Relaxed structures from a DFT study of NH2N adsorbed on Hf/N-terminated HfN(100)

They can include metastable forms and reference structures, such as a clean host or a free molecule. Learned potentials proposed many of the starting structures, and made any amorphous part.

A slab (H2Hf40N42), relaxed in rev-vdW-DF2 with the first 40 atoms held:
84
Lattice="10.1277 0 0 0 10.1277 0 0 0 25" pbc="T T F"
N 0.01 0 6
Hf 5.074 0 6
N 3.048 1.013 6
Hf 8.112 1.013 6
Hf 1.023 2.026 6
N 6.087 2.026 6
Hf 4.061 3.038 6
N 9.125 3.038 6
N 2.035 4.051 6
Hf 7.099 4.051 6
Hf 0.01 5.064 6
N 5.074 5.064 6
Hf 3.048 6.077 6
N 8.112 6.077 6
N 1.023 7.089 6
Hf 6.087 7.089 6
N 4.061 8.102 6
Hf 9.125 8.102 6
Hf 2.035 9.115 6
N 7.099 9.115 6
Hf 0.01 0 8.265
N 5.074 0 8.265
Hf 3.048 1.013 8.265
N 8.112 1.013 8.265
N 1.023 2.026 8.265
Hf 6.087 2.026 8.265
N 4.061 3.038 8.265
Hf 9.125 3.038 8.265
Hf 2.035 4.051 8.265
N 7.099 4.051 8.265
N 0.01 5.064 8.265
Hf 5.074 5.064 8.265
N 3.048 6.077 8.265
Hf 8.112 6.077 8.265
Hf 1.023 7.089 8.265
N 6.087 7.089 8.265
Hf 4.061 8.102 8.265
N 9.125 8.102 8.265
N 2.035 9.115 8.265
Hf 7.099 9.115 8.265
N 0.021 0.008 10.541
Hf 8.129 1.012 10.529
Hf 1.04 2.051 10.534
Hf 4.053 3.075 10.512
Hf 7.075 4.067 10.536
Hf 0.029 5.05 10.537
Hf 3.066 6.04 10.503
Hf 6.069 7.056 10.538
Hf 9.103 8.105 10.527
Hf 2.023 9.117 10.509
N 7.085 9.105 10.546
Hf 5.084 10.126 10.511
N 3.053 1.016 10.563
N 6.089 2.024 10.557
N 9.12 3.039 10.579
N 2.04 4.052 10.627
N 5.073 5.063 10.634
N 8.117 6.075 10.576
N 1.018 7.09 10.555
N 4.056 8.1 10.556
N 2.987 6.21 12.65
Hf 3.046 0.983 12.702
Hf 6.108 2.002 12.696
N 4.098 2.916 12.686
Hf 9.148 3.028 12.727
Hf 8.093 6.081 12.725
Hf 1.002 7.118 12.694
Hf 4.054 8.122 12.694
Hf 7.109 9.122 12.702
Hf 10.122 10.121 12.7
N 7.11 4.043 12.816
N 0.025 5.06 12.848
N 2.031 9.115 12.841
N 5.074 10.123 12.837
N 8.121 1.02 12.865
N 1.048 2.049 12.853
N 6.058 7.064 12.858
N 9.111 8.095 12.865
Hf 2.131 4.083 12.954
Hf 4.964 5.028 13.046
N 3.484 4.69 14.55
N 4.625 4.015 15.094
H 4.527 2.985 15.182
H 4.888 4.407 16.003

A slab (H2Hf40N42), relaxed in rev-vdW-DF2 with the first 40 atoms held:
84
Lattice="10.1277 0 0 0 10.1277 0 0 0 25" pbc="T T F"
N 0.01 0 6
Hf 5.074 0 6
N 3.048 1.013 6
Hf 8.112 1.013 6
Hf 1.023 2.026 6
N 6.087 2.026 6
Hf 4.061 3.038 6
N 9.125 3.038 6
N 2.035 4.051 6
Hf 7.099 4.051 6
Hf 0.01 5.064 6
N 5.074 5.064 6
Hf 3.048 6.077 6
N 8.112 6.077 6
N 1.023 7.089 6
Hf 6.087 7.089 6
N 4.061 8.102 6
Hf 9.125 8.102 6
Hf 2.035 9.115 6
N 7.099 9.115 6
Hf 0.01 0 8.265
N 5.074 0 8.265
Hf 3.048 1.013 8.265
N 8.112 1.013 8.265
N 1.023 2.026 8.265
Hf 6.087 2.026 8.265
N 4.061 3.038 8.265
Hf 9.125 3.038 8.265
Hf 2.035 4.051 8.265
N 7.099 4.051 8.265
N 0.01 5.064 8.265
Hf 5.074 5.064 8.265
N 3.048 6.077 8.265
Hf 8.112 6.077 8.265
Hf 1.023 7.089 8.265
N 6.087 7.089 8.265
Hf 4.061 8.102 8.265
N 9.125 8.102 8.265
N 2.035 9.115 8.265
Hf 7.099 9.115 8.265
Hf 5.084 0.017 10.534
Hf 8.115 1.048 10.513
Hf 1.003 2.041 10.527
Hf 4.077 3.025 10.532
Hf 7.122 4.022 10.513
Hf 10.125 5.039 10.525
Hf 3.037 6.082 10.523
Hf 6.08 7.086 10.517
N 4.068 8.108 10.543
Hf 9.13 8.101 10.52
Hf 2.046 9.121 10.529
N 0.008 0.004 10.563
N 3.042 1.016 10.57
N 6.095 2.028 10.592
N 9.127 3.038 10.607
N 2.041 4.052 10.568
N 5.077 5.059 10.56
N 8.109 6.07 10.561
N 1.016 7.083 10.558
N 7.104 9.122 10.561
N 8.109 0.94 12.717
Hf 3.061 1.006 12.719
Hf 2.046 4.062 12.715
N 7.054 4.108 12.716
Hf 5.063 5.084 12.7
Hf 8.107 6.091 12.702
Hf 1.031 7.099 12.708
Hf 4.058 8.102 12.705
Hf 7.096 9.098 12.7
Hf 0.02 10.111 12.705
N 1.042 2.016 12.826
N 0.019 5.079 12.824
N 6.087 7.084 12.847
N 9.128 8.104 12.848
N 5.093 0.008 12.861
Hf 6.113 2.033 12.858
N 4.072 3.042 12.856
N 3.042 6.079 12.855
N 2.042 9.125 12.863
Hf 9.106 3.032 13.062
N 8.289 2.76 14.799
N 6.955 2.314 15.089
H 6.991 1.462 15.67
H 6.473 3.012 15.676

A slab (H2Hf40N42), relaxed in rev-vdW-DF2 with the first 40 atoms held:
84
Lattice="10.1277 0 0 0 10.1277 0 0 0 25" pbc="T T F"
N 0.01 0 6
Hf 5.074 0 6
N 3.048 1.013 6
Hf 8.112 1.013 6
Hf 1.023 2.026 6
N 6.087 2.026 6
Hf 4.061 3.038 6
N 9.125 3.038 6
N 2.035 4.051 6
Hf 7.099 4.051 6
Hf 0.01 5.064 6
N 5.074 5.064 6
Hf 3.048 6.077 6
N 8.112 6.077 6
N 1.023 7.089 6
Hf 6.087 7.089 6
N 4.061 8.102 6
Hf 9.125 8.102 6
Hf 2.035 9.115 6
N 7.099 9.115 6
Hf 0.01 0 8.265
N 5.074 0 8.265
Hf 3.048 1.013 8.265
N 8.112 1.013 8.265
N 1.023 2.026 8.265
Hf 6.087 2.026 8.265
N 4.061 3.038 8.265
Hf 9.125 3.038 8.265
Hf 2.035 4.051 8.265
N 7.099 4.051 8.265
N 0.01 5.064 8.265
Hf 5.074 5.064 8.265
N 3.048 6.077 8.265
Hf 8.112 6.077 8.265
Hf 1.023 7.089 8.265
N 6.087 7.089 8.265
Hf 4.061 8.102 8.265
N 9.125 8.102 8.265
N 2.035 9.115 8.265
Hf 7.099 9.115 8.265
Hf 8.125 1.038 10.525
Hf 1.001 2.055 10.513
Hf 4.045 3.052 10.532
Hf 7.119 4.036 10.527
Hf 0.007 5.029 10.513
Hf 3.038 6.06 10.534
Hf 6.076 7.084 10.529
N 4.055 8.096 10.543
Hf 9.12 8.104 10.52
Hf 2.042 9.118 10.516
Hf 5.086 10.122 10.523
N 0.013 0.007 10.561
N 3.045 1.018 10.56
N 6.081 2.025 10.568
N 9.123 3.039 10.607
N 2.028 4.048 10.593
N 5.08 5.06 10.57
N 8.114 6.073 10.562
N 1.018 7.082 10.561
N 7.106 9.121 10.558
Hf 3.059 0.993 12.7
N 1.068 1.968 12.716
Hf 6.077 2.015 12.715
N 0.013 5.137 12.717
Hf 5.062 5.071 12.719
Hf 8.102 6.094 12.705
Hf 1.026 7.107 12.7
Hf 4.064 8.103 12.705
Hf 7.091 9.105 12.708
Hf 0.016 10.113 12.702
N 8.103 0.998 12.824
N 7.08 4.061 12.826
N 9.122 8.1 12.847
N 2.035 9.121 12.847
N 4.05 3.035 12.855
Hf 2.009 4.044 12.858
N 3.03 6.069 12.862
N 6.081 7.079 12.863
N 5.081 10.125 12.855
Hf 9.145 3.045 13.063
N 9.963 3.314 14.799
N 1.172 3.752 15.09
H 1.653 3.044 15.665
H 1.141 4.596 15.682

A slab (H2Hf40N42), relaxed in rev-vdW-DF2 with the first 40 atoms held:
84
Lattice="10.1277 0 0 0 10.1277 0 0 0 25" pbc="T T F"
N 0.01 0 6
Hf 5.074 0 6
N 3.048 1.013 6
Hf 8.112 1.013 6
Hf 1.023 2.026 6
N 6.087 2.026 6
Hf 4.061 3.038 6
N 9.125 3.038 6
N 2.035 4.051 6
Hf 7.099 4.051 6
Hf 0.01 5.064 6
N 5.074 5.064 6
Hf 3.048 6.077 6
N 8.112 6.077 6
N 1.023 7.089 6
Hf 6.087 7.089 6
N 4.061 8.102 6
Hf 9.125 8.102 6
Hf 2.035 9.115 6
N 7.099 9.115 6
Hf 0.01 0 8.265
N 5.074 0 8.265
Hf 3.048 1.013 8.265
N 8.112 1.013 8.265
N 1.023 2.026 8.265
Hf 6.087 2.026 8.265
N 4.061 3.038 8.265
Hf 9.125 3.038 8.265
Hf 2.035 4.051 8.265
N 7.099 4.051 8.265
N 0.01 5.064 8.265
Hf 5.074 5.064 8.265
N 3.048 6.077 8.265
Hf 8.112 6.077 8.265
Hf 1.023 7.089 8.265
N 6.087 7.089 8.265
Hf 4.061 8.102 8.265
N 9.125 8.102 8.265
N 2.035 9.115 8.265
Hf 7.099 9.115 8.265
Hf 8.094 0.981 10.521
Hf 1.016 2.03 10.526
Hf 4.057 3.033 10.526
N 2.035 4.051 10.541
Hf 7.099 4.051 10.527
Hf 0.015 5.069 10.526
Hf 3.056 6.072 10.525
Hf 6.105 7.122 10.521
Hf 9.09 8.121 10.525
Hf 2.036 9.116 10.522
Hf 5.108 10.109 10.527
N 0.006 0.001 10.568
N 3.056 1.006 10.564
N 6.087 2.023 10.567
N 9.118 3.03 10.566
N 5.081 5.072 10.566
N 8.112 6.08 10.568
N 1.015 7.096 10.564
N 4.064 8.102 10.567
N 7.099 9.115 10.575
Hf 0.015 0.002 12.716
Hf 3.039 1.02 12.709
Hf 6.079 2.029 12.716
Hf 9.132 3.05 12.709
Hf 2.036 4.051 12.707
Hf 5.068 5.053 12.709
Hf 8.12 6.074 12.717
Hf 1.032 7.082 12.708
Hf 4.057 8.101 12.714
N 5.04 0.018 12.795
N 8.124 1.035 12.779
N 6.074 7.07 12.781
N 9.163 8.083 12.785
N 2.036 9.115 12.846
N 1.012 2.026 12.856
N 4.061 3.03 12.857
N 7.1 4.051 12.85
N 0.011 5.073 12.855
N 3.059 6.076 12.854
Hf 7.108 9.113 13.182
N 7.193 9.081 15.065
N 7.397 8.981 16.415
H 6.658 8.442 16.881
H 7.463 9.899 16.869

A slab (H2Hf40N42), relaxed in rev-vdW-DF2 with the first 40 atoms held:
84
Lattice="10.1277 0 0 0 10.1277 0 0 0 25" pbc="T T F"
N 0.01 0 6
Hf 5.074 0 6
N 3.048 1.013 6
Hf 8.112 1.013 6
Hf 1.023 2.026 6
N 6.087 2.026 6
Hf 4.061 3.038 6
N 9.125 3.038 6
N 2.035 4.051 6
Hf 7.099 4.051 6
Hf 0.01 5.064 6
N 5.074 5.064 6
Hf 3.048 6.077 6
N 8.112 6.077 6
N 1.023 7.089 6
Hf 6.087 7.089 6
N 4.061 8.102 6
Hf 9.125 8.102 6
Hf 2.035 9.115 6
N 7.099 9.115 6
Hf 0.01 0 8.265
N 5.074 0 8.265
Hf 3.048 1.013 8.265
N 8.112 1.013 8.265
N 1.023 2.026 8.265
Hf 6.087 2.026 8.265
N 4.061 3.038 8.265
Hf 9.125 3.038 8.265
Hf 2.035 4.051 8.265
N 7.099 4.051 8.265
N 0.01 5.064 8.265
Hf 5.074 5.064 8.265
N 3.048 6.077 8.265
Hf 8.112 6.077 8.265
Hf 1.023 7.089 8.265
N 6.087 7.089 8.265
Hf 4.061 8.102 8.265
N 9.125 8.102 8.265
N 2.035 9.115 8.265
Hf 7.099 9.115 8.265
Hf 8.091 1.008 10.525
Hf 1.017 2.029 10.507
N 6.073 2.018 10.543
Hf 4.069 3.04 10.508
Hf 7.117 4.051 10.529
Hf 0.028 5.098 10.531
Hf 3.038 6.112 10.513
Hf 6.071 7.103 10.542
Hf 9.146 8.085 10.543
Hf 2.039 9.075 10.503
Hf 5.059 10.099 10.536
N 0.006 0.001 10.557
N 3.046 1.01 10.554
N 9.138 3.046 10.551
N 2.039 4.056 10.556
N 5.077 5.066 10.566
N 8.109 6.075 10.574
N 1.022 7.095 10.634
N 4.059 8.095 10.627
N 7.105 9.113 10.571
Hf 10.121 0.032 12.696
Hf 3.05 1.032 12.69
Hf 6.101 2.028 12.7
Hf 9.107 3.028 12.702
Hf 2.031 4.035 12.691
Hf 5.101 5.026 12.707
N 3.095 5.959 12.687
Hf 8.129 6.069 12.727
Hf 7.082 9.122 12.726
N 1.997 9.257 12.651
N 1.019 2.03 12.835
N 4.066 3.035 12.833
N 0.017 5.062 12.809
N 5.051 10.104 12.847
N 8.102 1.003 12.865
N 7.112 4.056 12.866
N 6.067 7.093 12.858
N 9.15 8.101 12.864
Hf 1.129 7.134 13.047
Hf 3.969 8.065 12.955
N 2.52 7.746 14.552
N 2.009 6.524 15.096
H 2.7 5.755 15.186
H 1.56 6.682 16.002
